BaCu2S4 (I41/a)

BaCu2S4 was derived from BaCu2O4 (I41/a; itself a constructed crystal) by replacing O by S.

VASP relaxed the cell in r2SCAN, with PBE PAW potentials (S, Cu, Ba_sv_GW), a 520 eV cutoff, Gaussian smearing of 0.1 eV. That geometry also served for the hybrid HSE06 (VASP). A copy was also relaxed with PBEsol (GPAW) and the machine-learned potential MACE-MPA-0.

Computing times, on virtual CPUs of a shared Intel Xeon server
Method | k-points | One run
r2SCAN (VASP) | 7×7×7 | not given
r2SCAN (GPAW) | 7×7×7 | 24 min on 8 CPUs
PBEsol (GPAW) | 7×7×7 | 8.5 min on 8 CPUs
HSE06 (VASP) | 6×6×6 | not given
MACE-MPA-0 | n/a | under 1 s on 1 CPU
One run is the wall time to compute the 14-atom cell from scratch, at fixed geometry with those k-points, plus any analysis of its bands, orbitals and charges, which differs between methods. HSE06 (VASP) takes its exact exchange from every second k-point along each axis.

The formation energy's elemental references include the S8 molecule. HSE06 tends to make a metal's bands too wide and its moments too large, so a GGA is often nearer to measurement. The density of states is a broadened average over interpolated bands, and can be 20% or more from the value at the Fermi level itself.

Property | Method and value
Formation energy (eV/atom) | r2SCAN gives −0.732, PBEsol gives −0.629, MACE-MPA-0 gives −0.608
Volume per atom (Å³) | r2SCAN gives 22.85, PBEsol gives 22.42, MACE-MPA-0 gives 23.47
Bulk modulus (GPa) | MACE-MPA-0 gives 51
Density of states within 0.4 eV of E_F (states/eV per atom) | r2SCAN gives 0.36, HSE06 gives 0.18, PBEsol gives 0.38

It has no band gap in r2SCAN, and the states at the Fermi level are mainly S p and Cu d. It has none in HSE06 either.

At 0 K, MACE-MPA-0 finds no imaginary vibration at the zone centre.

The crystal is tetragonal (I41/a). Its primitive cell in POSCAR format:
BaCu2S4
1.0
-3.7951 3.7951 5.5536
3.7951 -3.7951 5.5536
3.7951 3.7951 -5.5536
S Cu Ba
8 4 2
Direct
0.0434 0.9577 0.4097
0.7066 0.2923 0.0903
0.7077 0.7979 0.4143
0.0423 0.4521 0.0857
0.5479 0.6336 0.5903
0.2021 0.6164 0.9097
0.3836 0.2934 0.5857
0.3664 0.9566 0.9143
0.875 0.625 0.25
0.375 0.625 0.25
0.375 0.625 0.75
0.375 0.125 0.75
0.75 0.25 0.5
0 0 0